Relaxed structures: P63/mmc Ti2InN(10-10) on P3121 Te(10-10)

2 cells of Ti2InN(10-10) on 3 of Te(10-10), with [1-210] along [0001]; the film is strained by −2.9% and −4.3% in the plane and +3.0% along its normal. The learned potential PET-MAD placed the film on the substrate, for up to three pairs of terminations. DFT then relaxed up to 6 Å on each side of the interface, with the rest of the substrate held and the rest of the film rigid, and the same atoms of each slab alone.

The interface (20 In, 20 N, 54 Te and 40 Ti atoms), relaxed in r2SCAN+rVV10:
134
Lattice="0 5.9503 0 -13.3997 0 0 0 0 51.2" pbc="T T F"
Te -10.651 5.838 6.521
Te -6.184 5.838 6.521
Te -1.718 5.838 6.521
Te -12.331 1.902 7.434
Te -7.864 1.902 7.434
Te -3.398 1.902 7.434
Te -10.583 3.876 8.546
Te -6.116 3.876 8.546
Te -1.65 3.876 8.546
Te -12.827 5.936 10.441
Te -8.36 5.936 10.441
Te -3.894 5.936 10.441
Te -10.118 1.983 11.455
Te -5.651 1.983 11.455
Te -1.185 1.983 11.455
Te -12.807 3.967 12.481
Te -8.341 3.967 12.481
Te -3.874 3.967 12.481
Te -10.574 0 14.297
Te -6.107 0 14.297
Te -1.641 0 14.297
Te -12.351 1.983 15.323
Te -7.885 1.983 15.323
Te -3.418 1.983 15.323
Te -10.574 3.967 16.349
Te -6.107 3.967 16.349
Te -1.641 3.967 16.349
Te -12.807 0 18.165
Te -8.341 0 18.165
Te -3.874 0 18.165
Te -10.118 1.983 19.191
Te -5.651 1.983 19.191
Te -1.185 1.983 19.191
Te -12.807 3.967 20.217
Te -8.341 3.967 20.217
Te -3.874 3.967 20.217
Te -10.574 0 22.033
Te -6.107 0 22.033
Te -1.641 0 22.033
Te -12.351 1.983 23.059
Te -7.885 1.983 23.059
Te -3.418 1.983 23.059
Te -10.616 3.995 24.035
Te -6.174 3.974 24.052
Te -1.767 4.008 24.069
Te -8.215 0.477 26.439
Te -0.25 0.361 26.715
Te -5.415 0.023 26.93
Te -13.039 3.579 26.904
Te -6.435 2.516 27.729
Te -2.713 0.538 28.405
Te -10.404 0.596 28.434
In -13.206 3.597 29.743
In -13.176 0.633 29.756
Te -4.643 3.44 29.971
Te -8.32 3.674 30.006
Ti -10.632 2.134 30.745
Ti -2.276 2.097 30.76
Ti -10.666 5.102 30.765
Ti -2.263 5.073 30.776
N -9.786 0.643 31.838
N -3.161 0.616 31.821
N -9.993 3.615 32.007
N -2.999 3.61 31.97
In -13.168 2.123 32.481
In -13.173 5.113 32.492
Ti -4.179 2.13 32.674
Ti -8.763 2.153 32.684
Ti -8.771 5.09 32.698
Ti -4.167 5.085 32.719
In -6.471 0.636 33.419
In -6.47 3.615 33.508
Ti -10.927 0.64 33.596
Ti -2.018 0.64 33.6
Ti -1.968 3.61 33.635
Ti -10.982 3.612 33.657
N -9.835 2.124 34.488
N -3.106 2.128 34.488
N -9.84 5.098 34.491
N -3.096 5.1 34.497
In -13.171 0.636 35.325
Ti -8.742 0.636 35.402
Ti -4.197 0.642 35.4
In -13.176 3.61 35.414
Ti -8.755 3.61 35.412
Ti -4.185 3.61 35.412
Ti -10.897 2.102 36.295
In -6.471 2.122 36.33
Ti -2.044 2.148 36.298
Ti -10.897 5.077 36.295
In -6.471 5.097 36.33
Ti -2.044 5.123 36.298
N -9.822 0.635 37.216
N -3.122 0.637 37.217
N -9.822 3.611 37.216
N -3.122 3.612 37.217
In -13.171 2.128 38.111
Ti -8.744 2.147 38.136
Ti -4.198 2.102 38.139
In -13.171 5.103 38.111
Ti -8.744 5.122 38.136
Ti -4.198 5.077 38.139
Ti -10.925 0.64 38.994
Ti -2.016 0.634 38.997
Ti -10.925 3.615 38.994
Ti -2.016 3.609 38.997
In -6.47 0.637 39.094
In -6.47 3.612 39.094
N -9.842 2.129 39.89
N -3.104 2.121 39.891
N -9.842 5.104 39.89
N -3.104 5.096 39.891
Ti -8.753 0.641 40.81
Ti -4.188 0.632 40.816
Ti -8.753 3.616 40.81
Ti -4.188 3.607 40.816
In -13.172 0.643 41.044
In -13.172 3.618 41.044
Ti -10.867 2.129 41.675
Ti -2.074 2.122 41.677
Ti -10.867 5.104 41.675
Ti -2.074 5.097 41.677
In -6.47 2.118 41.844
In -6.47 5.093 41.844
N -9.887 0.642 42.678
N -3.055 0.636 42.681
N -9.887 3.618 42.678
N -3.055 3.612 42.681
Ti -8.788 2.126 43.418
Ti -4.153 2.125 43.421
Ti -8.788 5.102 43.418
Ti -4.153 5.101 43.421
In -6.477 0.64 44.695
In -6.477 3.616 44.695

The strained slab of P63/mmc Ti2InN(10-10) alone (20 In, 20 N and 40 Ti atoms), relaxed in r2SCAN+rVV10:
80
Lattice="0 5.9503 0 -13.3997 0 0 0 0 28" pbc="T T F"
In -13.123 0.653 6.577
In -13.123 3.628 6.577
Ti -10.833 2.138 7.798
Ti -2.014 2.143 7.798
Ti -10.833 5.113 7.798
Ti -2.014 5.119 7.798
N -9.706 0.65 8.511
N -3.141 0.656 8.512
N -9.706 3.625 8.511
N -3.141 3.632 8.512
In -13.123 2.14 9.387
In -13.123 5.116 9.387
Ti -8.723 2.137 9.501
Ti -4.123 2.145 9.502
Ti -8.723 5.112 9.501
Ti -4.123 5.12 9.502
In -6.423 0.653 10.264
In -6.423 3.628 10.264
Ti -10.844 0.648 10.382
Ti -2.003 0.659 10.383
Ti -10.844 3.623 10.382
Ti -2.003 3.634 10.383
N -9.761 2.135 11.295
N -3.086 2.147 11.296
N -9.761 5.11 11.295
N -3.086 5.122 11.296
In -13.123 0.654 12.122
In -13.123 3.629 12.122
Ti -8.687 0.648 12.206
Ti -4.159 0.657 12.206
Ti -8.687 3.623 12.206
Ti -4.159 3.633 12.206
Ti -10.85 2.119 13.076
In -6.423 2.138 13.11
Ti -1.997 2.164 13.078
Ti -10.85 5.094 13.076
In -6.423 5.114 13.11
Ti -1.997 5.139 13.078
N -9.775 0.652 13.996
N -3.075 0.653 13.997
N -9.775 3.627 13.996
N -3.075 3.628 13.997
In -13.123 2.144 14.892
Ti -4.15 2.119 14.919
Ti -8.696 2.164 14.916
In -13.123 5.119 14.892
Ti -8.696 5.139 14.916
Ti -4.15 5.094 14.919
Ti -10.878 0.656 15.774
Ti -1.968 0.65 15.777
Ti -10.878 3.631 15.774
Ti -1.968 3.625 15.777
In -6.423 0.653 15.874
In -6.423 3.629 15.874
N -9.794 2.145 16.67
N -3.056 2.137 16.671
N -9.794 5.12 16.67
N -3.056 5.112 16.671
Ti -4.14 0.648 17.597
Ti -8.705 0.658 17.591
Ti -8.705 3.633 17.591
Ti -4.14 3.623 17.597
In -13.125 0.659 17.824
In -13.125 3.635 17.824
Ti -10.82 2.145 18.455
Ti -2.027 2.139 18.457
Ti -10.82 5.12 18.455
Ti -2.027 5.114 18.457
In -6.422 2.135 18.625
In -6.422 5.11 18.625
N -9.839 0.659 19.458
N -3.007 0.653 19.461
N -9.839 3.634 19.458
N -3.007 3.628 19.461
Ti -8.741 2.143 20.198
Ti -4.106 2.142 20.202
Ti -8.741 5.118 20.198
Ti -4.106 5.117 20.202
In -6.429 0.657 21.475
In -6.429 3.632 21.475
